Relaxed surfaces of Co3AlSi5 (C2/c)

Miller indices refer to the conventional cell with roughly a = 12.1 Å, b = 5.4 Å, c = 7.6 Å, beta = 108.8°. A slab's termination, or an adsorbate's site, needn't be the most stable one. Unless it was free, the lattice is the bulk crystal's, which may come from another functional.

A (11-2) slab with H added as an adsorbate (6 Al, 18 Co, 1 H and 30 Si atoms), relaxed in r2SCAN with the first 30 atoms held:
55
Lattice="6.5791 0 0 -0.0079 11.3589 0 0 0 21.8018" pbc="T T F"
Al 6.302 0.086 5.878
Si 6.291 3.813 5.887
Si 3.163 1.915 6.032
Si 3.191 5.723 5.96
Si 6.466 7.525 5.954
Si 3.188 9.507 6.068
Co 4.158 3.826 6.539
Co 0.928 9.482 6.518
Co 0.953 2.059 6.566
Co 0.957 5.572 6.588
Co 4.318 7.607 6.589
Co 4.13 0.041 6.879
Si 1.91 0.063 7.16
Si 5.35 1.973 7.338
Si 5.352 5.687 7.321
Al 2.063 7.555 7.283
Si 5.388 9.491 7.348
Si 2.067 3.813 7.509
Si 1.127 9.47 8.843
Si 1.099 1.897 8.875
Al 4.268 3.818 8.904
Si 1.076 5.695 8.924
Si 4.368 7.603 8.875
Si 4.58 11.304 9.05
Co 2.384 0.013 9.425
Co 5.456 5.778 9.637
Co 5.509 1.899 9.651
Co 2.216 7.579 9.651
Co 5.554 9.38 9.665
Co 2.056 3.786 9.877
Si 6.432 3.862 10.249
Si 3.346 1.898 10.429
Si 0.066 7.546 10.437
Si 3.36 9.457 10.386
Al 0.164 11.338 10.39
Si 3.312 5.687 10.513
Si 2.348 11.343 11.789
Si 5.589 5.665 11.927
Si 5.648 1.819 11.97
Al 2.359 7.573 12.031
Si 5.636 9.467 11.974
Si 2.511 3.729 12.122
Co 0.284 3.755 12.432
Co 3.472 1.733 12.743
Co 0.089 7.54 12.726
Co 3.45 9.584 12.73
Co 0.262 11.323 12.751
Co 3.5 5.649 12.922
Si 1.203 5.642 13.241
Si 1.269 1.879 13.268
Si 1.219 9.419 13.347
Si 4.537 7.65 13.368
Si 4.715 11.339 13.429
Al 4.702 3.707 13.455
H 3.967 5.107 14.35

A (11-2) slab with H added as an adsorbate (6 Al, 18 Co, 1 H and 30 Si atoms), relaxed in r2SCAN with the first 30 atoms held:
55
Lattice="6.5791 0 0 -0.0079 11.3589 0 0 0 21.8018" pbc="T T F"
Al 6.302 0.086 5.878
Si 6.291 3.813 5.887
Si 3.163 1.915 6.032
Si 3.191 5.723 5.96
Si 6.466 7.525 5.954
Si 3.188 9.507 6.068
Co 4.158 3.826 6.539
Co 0.928 9.482 6.518
Co 0.953 2.059 6.566
Co 0.957 5.572 6.588
Co 4.318 7.607 6.589
Co 4.13 0.041 6.879
Si 1.91 0.063 7.16
Si 5.35 1.973 7.338
Si 5.352 5.687 7.321
Al 2.063 7.555 7.283
Si 5.388 9.491 7.348
Si 2.067 3.813 7.509
Si 1.127 9.47 8.843
Si 1.099 1.897 8.875
Al 4.268 3.818 8.904
Si 1.076 5.695 8.924
Si 4.368 7.603 8.875
Si 4.58 11.304 9.05
Co 2.384 0.013 9.425
Co 5.456 5.778 9.637
Co 5.509 1.899 9.651
Co 2.216 7.579 9.651
Co 5.554 9.38 9.665
Co 2.056 3.786 9.877
Si 6.438 3.854 10.225
Si 3.345 1.902 10.428
Si 3.302 5.688 10.434
Si 0.069 7.561 10.378
Si 3.356 9.459 10.372
Al 0.163 11.34 10.383
Si 2.342 11.345 11.794
Si 5.639 1.811 11.953
Si 5.648 5.649 11.991
Al 2.337 7.565 12.033
Si 5.628 9.486 11.966
Si 2.494 3.75 12.161
Co 0.284 3.728 12.381
Co 0.082 7.571 12.64
Co 3.458 1.736 12.743
Co 3.517 5.666 12.74
Co 3.449 9.58 12.709
Co 0.239 11.333 12.746
Si 1.255 1.873 13.251
Si 4.529 7.631 13.274
Si 1.226 9.443 13.29
Al 4.708 3.697 13.386
Si 1.227 5.635 13.351
Si 4.695 11.343 13.411
H 1.06 5.611 14.837

A (11-2) slab with N added as an adsorbate (6 Al, 18 Co, 1 N and 30 Si atoms), relaxed in r2SCAN with the first 30 atoms held:
55
Lattice="6.5791 0 0 -0.0079 11.3589 0 0 0 21.8018" pbc="T T F"
Al 6.302 0.086 5.878
Si 6.291 3.813 5.887
Si 3.163 1.915 6.032
Si 3.191 5.723 5.96
Si 6.466 7.525 5.954
Si 3.188 9.507 6.068
Co 4.158 3.826 6.539
Co 0.928 9.482 6.518
Co 0.953 2.059 6.566
Co 0.957 5.572 6.588
Co 4.318 7.607 6.589
Co 4.13 0.041 6.879
Si 1.91 0.063 7.16
Si 5.35 1.973 7.338
Si 5.352 5.687 7.321
Al 2.063 7.555 7.283
Si 5.388 9.491 7.348
Si 2.067 3.813 7.509
Si 1.127 9.47 8.843
Si 1.099 1.897 8.875
Al 4.268 3.818 8.904
Si 1.076 5.695 8.924
Si 4.368 7.603 8.875
Si 4.58 11.304 9.05
Co 2.384 0.013 9.425
Co 5.456 5.778 9.637
Co 5.509 1.899 9.651
Co 2.216 7.579 9.651
Co 5.554 9.38 9.665
Co 2.056 3.786 9.877
Si 3.372 9.429 10.348
Al 0.113 0.02 10.418
Si 3.31 1.898 10.438
Si 3.276 5.713 10.44
Si 6.452 3.865 10.477
Si 0.062 7.551 10.461
Si 2.253 11.223 11.612
Si 5.496 1.882 11.995
Si 5.471 5.827 11.956
Al 2.275 7.722 12.014
Si 5.641 9.521 11.95
Si 2.028 4.006 12.104
Co 3.325 5.792 12.732
Co 3.47 9.764 12.734
Co 3.38 1.25 12.785
Co 6.411 3.884 12.775
Co 0.037 7.673 12.772
Co 0.436 0.177 12.871
Si 1.069 5.791 13.402
Si 4.449 7.727 13.365
Si 1.181 9.508 13.397
N 2.644 2.819 13.473
Si 4.939 11.255 13.549
Al 4.239 3.76 13.582
Si 0.99 2.203 13.65

A (11-2) slab with N added as an adsorbate (6 Al, 18 Co, 1 N and 30 Si atoms), relaxed in r2SCAN with the first 30 atoms held:
55
Lattice="6.5791 0 0 -0.0079 11.3589 0 0 0 21.8018" pbc="T T F"
Al 6.302 0.086 5.878
Si 6.291 3.813 5.887
Si 3.163 1.915 6.032
Si 3.191 5.723 5.96
Si 6.466 7.525 5.954
Si 3.188 9.507 6.068
Co 4.158 3.826 6.539
Co 0.928 9.482 6.518
Co 0.953 2.059 6.566
Co 0.957 5.572 6.588
Co 4.318 7.607 6.589
Co 4.13 0.041 6.879
Si 1.91 0.063 7.16
Si 5.35 1.973 7.338
Si 5.352 5.687 7.321
Al 2.063 7.555 7.283
Si 5.388 9.491 7.348
Si 2.067 3.813 7.509
Si 1.127 9.47 8.843
Si 1.099 1.897 8.875
Al 4.268 3.818 8.904
Si 1.076 5.695 8.924
Si 4.368 7.603 8.875
Si 4.58 11.304 9.05
Co 2.384 0.013 9.425
Co 5.456 5.778 9.637
Co 5.509 1.899 9.651
Co 2.216 7.579 9.651
Co 5.554 9.38 9.665
Co 2.056 3.786 9.877
Si 6.446 3.885 9.993
Si 3.325 1.882 10.443
Si 3.367 9.432 10.399
Al 0.16 11.334 10.428
Si 3.314 5.692 10.481
Si 0.064 7.543 10.457
Si 2.375 11.28 11.748
Si 5.553 5.621 11.907
Si 5.461 1.734 11.956
Si 5.666 9.443 12.003
Co 0.286 3.567 12.052
Si 2.561 3.688 12.092
Al 2.327 7.537 12.066
Co 3.476 9.563 12.741
Co 3.311 1.689 12.842
Co 3.465 5.566 12.843
Co 0.069 7.442 12.77
Co 0.347 0.134 12.853
Si 1.098 5.326 13.385
Si 4.495 7.579 13.371
Si 1.202 9.425 13.36
Al 4.888 3.697 13.544
Si 4.728 11.312 13.487
Si 1.126 2.184 13.708
N 0.232 3.756 14.048

A (11-2) slab (6 Al, 18 Co and 30 Si atoms), relaxed in r2SCAN with the first 30 atoms held:
54
Lattice="6.5791 0 0 -0.0079 11.3589 0 0 0 21.8018" pbc="T T F"
Al 6.302 0.086 5.878
Si 6.291 3.813 5.887
Si 3.163 1.915 6.032
Si 3.191 5.723 5.96
Si 6.466 7.525 5.954
Si 3.188 9.507 6.068
Co 4.158 3.826 6.539
Co 0.928 9.482 6.518
Co 0.953 2.059 6.566
Co 0.957 5.572 6.588
Co 4.318 7.607 6.589
Co 4.13 0.041 6.879
Si 1.91 0.063 7.16
Si 5.35 1.973 7.338
Si 5.352 5.687 7.321
Al 2.063 7.555 7.283
Si 5.388 9.491 7.348
Si 2.067 3.813 7.509
Si 1.127 9.47 8.843
Si 1.099 1.897 8.875
Al 4.268 3.818 8.904
Si 1.076 5.695 8.924
Si 4.368 7.603 8.875
Si 4.58 11.304 9.05
Co 2.384 0.013 9.425
Co 5.456 5.778 9.637
Co 5.509 1.899 9.651
Co 2.216 7.579 9.651
Co 5.554 9.38 9.665
Co 2.056 3.786 9.877
Si 6.434 3.856 10.239
Si 3.348 1.901 10.429
Si 0.066 7.555 10.418
Si 3.361 9.464 10.376
Al 0.162 11.338 10.391
Si 3.308 5.688 10.454
Si 2.356 11.341 11.782
Si 5.612 5.661 11.949
Si 5.655 1.819 11.961
Al 2.364 7.602 12.021
Si 5.643 9.467 11.977
Si 2.522 3.728 12.149
Co 0.302 3.754 12.413
Co 3.477 1.725 12.746
Co 0.103 7.545 12.706
Co 3.46 9.593 12.722
Co 3.495 5.672 12.782
Co 0.269 11.328 12.758
Si 1.239 5.649 13.232
Si 1.267 1.88 13.27
Si 4.54 7.635 13.347
Si 1.226 9.426 13.338
Al 4.715 3.706 13.42
Si 4.728 11.342 13.427

A (11-2) slab with H added as an adsorbate (6 Al, 18 Co, 1 H and 30 Si atoms), relaxed in HSE06+D4 with the first 30 atoms held:
55
Lattice="6.5791 0 0 -0.0079 11.3589 0 0 0 21.8018" pbc="T T F"
Al 6.302 0.086 5.878
Si 6.291 3.813 5.887
Si 3.163 1.915 6.032
Si 3.191 5.723 5.96
Si 6.466 7.525 5.954
Si 3.188 9.507 6.068
Co 4.158 3.826 6.539
Co 0.928 9.482 6.518
Co 0.953 2.059 6.566
Co 0.957 5.572 6.588
Co 4.318 7.607 6.589
Co 4.13 0.041 6.879
Si 1.91 0.063 7.16
Si 5.35 1.973 7.338
Si 5.352 5.687 7.321
Al 2.063 7.555 7.283
Si 5.388 9.491 7.348
Si 2.067 3.813 7.509
Si 1.127 9.47 8.843
Si 1.099 1.897 8.875
Al 4.268 3.818 8.904
Si 1.076 5.695 8.924
Si 4.368 7.603 8.875
Si 4.58 11.304 9.05
Co 2.384 0.013 9.425
Co 5.456 5.778 9.637
Co 5.509 1.899 9.651
Co 2.216 7.579 9.651
Co 5.554 9.38 9.665
Co 2.056 3.786 9.877
Si 6.44 3.861 10.206
Si 3.349 9.454 10.335
Si 3.333 1.903 10.373
Si 0.058 7.54 10.352
Al 0.179 11.339 10.355
Si 3.306 5.688 10.465
Si 2.4 11.338 11.727
Si 5.71 1.825 11.913
Si 5.64 5.66 11.873
Si 5.698 9.472 11.92
Al 2.434 7.57 11.983
Si 2.579 3.726 12.061
Co 0.356 3.754 12.346
Co 0.155 7.542 12.601
Co 3.516 9.572 12.645
Co 3.533 1.732 12.657
Co 0.323 11.321 12.687
Co 3.564 5.64 12.837
Si 1.318 1.875 13.122
Si 1.243 5.641 13.098
Si 1.269 9.418 13.215
Si 4.621 7.634 13.256
Si 4.769 11.336 13.311
Al 4.772 3.71 13.35
H 4.039 5.107 14.256

A (11-2) slab with N added as an adsorbate (6 Al, 18 Co, 1 N and 30 Si atoms), relaxed in HSE06+D4 with the first 30 atoms held:
55
Lattice="6.5791 0 0 -0.0079 11.3589 0 0 0 21.8018" pbc="T T F"
Al 6.302 0.086 5.878
Si 6.291 3.813 5.887
Si 3.163 1.915 6.032
Si 3.191 5.723 5.96
Si 6.466 7.525 5.954
Si 3.188 9.507 6.068
Co 4.158 3.826 6.539
Co 0.928 9.482 6.518
Co 0.953 2.059 6.566
Co 0.957 5.572 6.588
Co 4.318 7.607 6.589
Co 4.13 0.041 6.879
Si 1.91 0.063 7.16
Si 5.35 1.973 7.338
Si 5.352 5.687 7.321
Al 2.063 7.555 7.283
Si 5.388 9.491 7.348
Si 2.067 3.813 7.509
Si 1.127 9.47 8.843
Si 1.099 1.897 8.875
Al 4.268 3.818 8.904
Si 1.076 5.695 8.924
Si 4.368 7.603 8.875
Si 4.58 11.304 9.05
Co 2.384 0.013 9.425
Co 5.456 5.778 9.637
Co 5.509 1.899 9.651
Co 2.216 7.579 9.651
Co 5.554 9.38 9.665
Co 2.056 3.786 9.877
Si 3.37 9.432 10.304
Al 0.123 0.027 10.376
Si 3.304 1.901 10.414
Si 6.466 3.877 10.419
Si 3.278 5.72 10.39
Si 0.058 7.548 10.403
Si 2.252 11.207 11.576
Si 5.497 1.862 11.949
Si 5.481 5.828 11.907
Si 5.675 9.539 11.895
Si 2.047 4.012 12.047
Al 2.299 7.738 11.975
Co 3.51 9.776 12.65
Co 3.364 1.21 12.749
Co 6.424 3.881 12.687
Co 3.339 5.801 12.653
Co 0.064 7.675 12.675
Co 0.437 0.168 12.803
Si 4.485 7.738 13.239
Si 1.064 5.784 13.292
Si 1.191 9.528 13.301
N 2.654 2.816 13.365
Al 4.253 3.746 13.432
Si 1.012 2.184 13.49
Si 4.961 11.24 13.481

A (11-2) slab with N added as an adsorbate (6 Al, 18 Co, 1 N and 30 Si atoms), relaxed in HSE06+D4 with the first 30 atoms held:
55
Lattice="6.5791 0 0 -0.0079 11.3589 0 0 0 21.8018" pbc="T T F"
Al 6.302 0.086 5.878
Si 6.291 3.813 5.887
Si 3.163 1.915 6.032
Si 3.191 5.723 5.96
Si 6.466 7.525 5.954
Si 3.188 9.507 6.068
Co 4.158 3.826 6.539
Co 0.928 9.482 6.518
Co 0.953 2.059 6.566
Co 0.957 5.572 6.588
Co 4.318 7.607 6.589
Co 4.13 0.041 6.879
Si 1.91 0.063 7.16
Si 5.35 1.973 7.338
Si 5.352 5.687 7.321
Al 2.063 7.555 7.283
Si 5.388 9.491 7.348
Si 2.067 3.813 7.509
Si 1.127 9.47 8.843
Si 1.099 1.897 8.875
Al 4.268 3.818 8.904
Si 1.076 5.695 8.924
Si 4.368 7.603 8.875
Si 4.58 11.304 9.05
Co 2.384 0.013 9.425
Co 5.456 5.778 9.637
Co 5.509 1.899 9.651
Co 2.216 7.579 9.651
Co 5.554 9.38 9.665
Co 2.056 3.786 9.877
Si 6.458 3.892 9.9
Si 3.316 1.861 10.396
Si 3.299 5.692 10.413
Si 0.054 7.547 10.379
Si 3.349 9.42 10.366
Al 0.171 11.312 10.385
Si 2.371 11.255 11.702
Si 5.485 1.607 11.906
Co 0.227 3.463 11.925
Si 5.503 5.54 11.86
Si 5.643 9.406 11.945
Si 2.525 3.56 12.042
Al 2.278 7.461 12.022
Co 0.016 7.369 12.65
Co 3.412 5.465 12.729
Co 3.439 9.502 12.675
Co 3.356 1.618 12.791
Co 0.312 11.333 12.797
Si 1.044 5.212 13.216
Si 4.464 7.508 13.204
Si 1.159 9.322 13.252
Al 4.872 3.579 13.424
Si 4.714 11.235 13.428
Si 1.093 2.073 13.503
N 0.209 3.656 13.895
